Relaxed structures: F-43m ScAuSn(110) on P-4m2 Ga2AsP(100) [zincblende (110)]

3 cells of ScAuSn(110) on 4 of Ga2AsP(100), with [1-1-2] along [010]; the film is strained by −0.4% and −0.9% in the plane and +0.7% along its normal. The learned potential PET-MAD placed the film on the substrate, for up to three pairs of terminations. DFT then relaxed up to 6 Å on each side of the interface, with the rest of the substrate held and the rest of the film rigid, and the same atoms of each slab alone.

The strained slab of F-43m ScAuSn(110) alone (30 Au, 30 Sc and 30 Sn atoms), relaxed in r2SCAN+rVV10:
90
Lattice="7.8245 0 0 0 11.1223 0 0 0 34.56" pbc="T T F"
Sn 7.821 2.265 6.733
Sn 2.605 5.973 6.733
Sn 5.213 9.68 6.733
Sc 2.515 0.463 7.058
Au 5.17 1.367 7.073
Sc 5.123 4.171 7.058
Au 7.778 5.074 7.073
Sc 7.732 7.878 7.058
Au 2.562 8.782 7.073
Sc 6.365 0.49 9.25
Sn 3.75 2.36 9.243
Sc 1.149 4.198 9.25
Sn 6.359 6.067 9.243
Sc 3.757 7.905 9.25
Sn 1.142 9.775 9.243
Au 1.151 1.419 9.263
Au 3.759 5.127 9.263
Au 6.367 8.834 9.263
Sc 2.44 0.5 11.541
Au 5.056 1.425 11.54
Sn 7.672 2.35 11.541
Sc 5.048 4.208 11.541
Au 7.664 5.133 11.54
Sn 2.456 6.058 11.541
Sc 7.656 7.915 11.541
Au 2.447 8.84 11.54
Sn 5.064 9.765 11.541
Sc 6.352 0.5 13.836
Au 1.143 1.425 13.836
Sn 3.76 2.35 13.837
Sc 1.136 4.208 13.836
Au 3.751 5.133 13.836
Sn 6.368 6.058 13.837
Sc 3.744 7.915 13.836
Au 6.359 8.84 13.836
Sn 1.152 9.765 13.837
Sc 2.44 0.5 16.132
Au 5.056 1.425 16.132
Sn 7.672 2.35 16.132
Sc 5.048 4.208 16.132
Au 7.664 5.133 16.132
Sn 2.456 6.058 16.132
Sc 7.656 7.915 16.132
Au 2.447 8.84 16.132
Sn 5.064 9.765 16.132
Sc 6.352 0.5 18.428
Au 1.143 1.425 18.428
Sn 3.76 2.35 18.428
Sc 1.136 4.208 18.428
Au 3.751 5.133 18.428
Sn 6.368 6.058 18.428
Sc 3.744 7.915 18.428
Au 6.359 8.84 18.428
Sn 1.152 9.765 18.428
Sc 2.44 0.5 20.724
Au 5.056 1.425 20.723
Sn 7.672 2.35 20.724
Sc 5.048 4.208 20.724
Au 7.664 5.133 20.723
Sn 2.456 6.058 20.724
Sc 7.656 7.915 20.724
Au 2.447 8.84 20.723
Sn 5.064 9.765 20.724
Sc 6.352 0.5 23.02
Au 1.143 1.425 23.019
Sn 3.76 2.35 23.02
Sc 1.136 4.208 23.02
Au 3.751 5.133 23.019
Sn 6.368 6.058 23.02
Sc 3.744 7.915 23.02
Au 6.359 8.84 23.019
Sn 1.152 9.765 23.02
Sc 2.443 0.497 25.328
Au 5.026 1.447 25.307
Sn 7.655 2.363 25.318
Sc 5.051 4.204 25.328
Au 7.634 5.155 25.307
Sn 2.439 6.07 25.318
Sc 7.66 7.912 25.328
Au 2.418 8.862 25.307
Sn 5.047 9.778 25.318
Sc 6.4 0.468 27.507
Sc 1.184 4.175 27.507
Sc 3.792 7.882 27.507
Au 1.248 1.351 27.559
Au 3.856 5.059 27.559
Au 6.464 8.766 27.559
Sn 3.872 2.272 27.853
Sn 6.48 5.979 27.853
Sn 1.264 9.687 27.853

The interface (24 As, 30 Au, 48 Ga, 24 P, 30 Sc and 30 Sn atoms), relaxed in r2SCAN+rVV10:
186
Lattice="7.8245 0 0 0 11.1223 0 0 0 60.48" pbc="T T F"
P 1.956 2.947 7.822
P 5.869 2.947 7.822
P 1.956 8.508 7.822
P 5.869 8.508 7.822
Ga 3.911 1.808 8.363
Ga 7.823 1.808 8.363
Ga 3.911 7.369 8.363
Ga 7.823 7.369 8.363
Ga 1.961 4.116 9.89
Ga 5.874 4.116 9.89
As 0.005 5.553 9.934
As 3.917 5.553 9.934
Ga 1.961 9.678 9.89
Ga 5.874 9.678 9.89
As 0.005 11.114 9.934
As 3.917 11.114 9.934
Ga 0.002 1.444 11.904
Ga 3.914 1.444 11.904
P 1.958 2.796 11.891
P 5.87 2.796 11.891
Ga 0.002 7.005 11.904
Ga 3.914 7.005 11.904
P 1.958 8.357 11.891
P 5.87 8.357 11.891
As 0 0 13.852
As 3.912 0 13.852
Ga 1.956 4.122 13.852
Ga 5.868 4.122 13.852
As 0 5.561 13.852
As 3.912 5.561 13.852
Ga 1.956 9.683 13.852
Ga 5.868 9.683 13.852
Ga 0 1.439 15.808
Ga 3.912 1.439 15.808
P 1.956 2.781 15.808
P 5.868 2.781 15.808
Ga 0 7 15.808
Ga 3.912 7 15.808
P 1.956 8.342 15.808
P 5.868 8.342 15.808
As 0 0 17.764
As 3.912 0 17.764
Ga 1.956 4.122 17.764
Ga 5.868 4.122 17.764
As 0 5.561 17.764
As 3.912 5.561 17.764
Ga 1.956 9.683 17.764
Ga 5.868 9.683 17.764
Ga 0 1.439 19.72
Ga 3.912 1.439 19.72
P 1.956 2.781 19.72
P 5.868 2.781 19.72
Ga 0 7 19.72
Ga 3.912 7 19.72
P 1.956 8.342 19.72
P 5.868 8.342 19.72
As 0 0 21.676
As 3.912 0 21.676
Ga 1.956 4.122 21.676
Ga 5.868 4.122 21.676
As 0 5.561 21.676
As 3.912 5.561 21.676
Ga 1.956 9.683 21.676
Ga 5.868 9.683 21.676
Ga 0 1.439 23.632
Ga 3.912 1.439 23.632
P 1.956 2.781 23.632
P 5.868 2.781 23.632
Ga 0 7 23.632
Ga 3.912 7 23.632
P 1.956 8.342 23.632
P 5.868 8.342 23.632
Ga 5.936 9.746 25.539
As 0.026 0.1 25.65
Ga 1.983 4.105 25.601
Ga 5.84 4.093 25.6
As 7.821 5.499 25.584
As 3.916 5.577 25.596
Ga 1.905 9.696 25.574
As 3.902 11.07 25.566
Ga 3.969 7.162 27.444
P 5.972 8.392 27.435
P 5.777 2.688 27.546
Ga 0.009 6.94 27.527
P 1.908 8.335 27.491
Ga 3.868 1.293 27.563
P 2.037 2.79 27.612
Ga 0.013 1.52 27.681
Ga 5.565 4.114 29.368
Ga 2.275 4.39 29.371
As 7.761 5.312 29.415
As 4.066 6.076 29.538
Ga 5.969 9.449 29.539
As 3.851 10.907 29.54
Ga 1.828 9.409 29.601
As 0.084 0.106 29.698
Sc 6.28 5.861 31.558
Sc 1.348 1.873 31.695
Sn 4.099 3.616 31.704
Sc 3.905 9.267 31.738
Au 1.323 4.747 31.767
Sn 1.287 7.623 31.753
Au 6.51 8.502 31.85
Au 3.925 0.944 31.864
Sn 6.505 0.104 32.048
Sn 0.022 3.871 34.005
Au 5.233 4.776 34.027
Sc 2.622 5.704 34.001
Sn 2.662 0.092 34.096
Au 0.108 1.111 34.097
Sc 5.257 1.998 34.108
Sn 5.252 7.542 34.088
Au 2.65 8.452 34.079
Sc 0.069 9.397 34.11
Sn 6.573 0.139 36.351
Au 3.956 1.064 36.35
Sc 1.34 1.989 36.351
Sn 3.965 3.847 36.351
Au 1.348 4.772 36.35
Sc 6.557 5.696 36.351
Sn 1.357 7.554 36.351
Au 6.564 8.479 36.35
Sc 3.949 9.404 36.351
Sn 2.661 0.139 38.647
Au 0.044 1.064 38.646
Sc 5.253 1.989 38.646
Sn 0.052 3.847 38.647
Au 5.26 4.772 38.646
Sc 2.644 5.696 38.646
Sn 5.269 7.554 38.647
Au 2.652 8.479 38.646
Sc 0.036 9.404 38.646
Sn 6.573 0.139 40.942
Au 3.956 1.064 40.942
Sc 1.34 1.989 40.942
Sn 3.965 3.847 40.942
Au 1.348 4.772 40.942
Sc 6.557 5.696 40.942
Sn 1.357 7.554 40.942
Au 6.564 8.479 40.942
Sc 3.949 9.404 40.942
Sn 2.661 0.139 43.238
Au 0.044 1.064 43.238
Sc 5.253 1.989 43.238
Sn 0.052 3.847 43.238
Au 5.26 4.772 43.238
Sc 2.644 5.696 43.238
Sn 5.269 7.554 43.238
Au 2.652 8.479 43.238
Sc 0.036 9.404 43.238
Sn 6.573 0.139 45.534
Au 3.956 1.064 45.534
Sc 1.34 1.989 45.534
Sn 3.965 3.847 45.534
Au 1.348 4.772 45.534
Sc 6.557 5.696 45.534
Sn 1.357 7.554 45.534
Au 6.564 8.479 45.534
Sc 3.949 9.404 45.534
Sn 2.661 0.139 47.83
Au 0.044 1.064 47.829
Sc 5.253 1.989 47.83
Sn 0.052 3.847 47.83
Au 5.26 4.772 47.829
Sc 2.644 5.696 47.83
Sn 5.269 7.554 47.83
Au 2.652 8.479 47.829
Sc 0.036 9.404 47.83
Sn 6.556 0.127 50.128
Au 3.927 1.042 50.117
Sc 1.344 1.992 50.138
Sn 3.947 3.834 50.128
Au 1.319 4.749 50.117
Sc 6.56 5.7 50.138
Sn 1.339 7.541 50.128
Au 6.535 8.457 50.117
Sc 3.952 9.407 50.138
Sc 5.301 2.022 52.317
Sc 2.693 5.729 52.317
Sc 0.085 9.437 52.317
Au 0.148 1.138 52.369
Au 5.365 4.846 52.369
Au 2.757 8.553 52.369
Sn 2.773 0.218 52.663
Sn 0.165 3.925 52.663
Sn 5.381 7.633 52.663
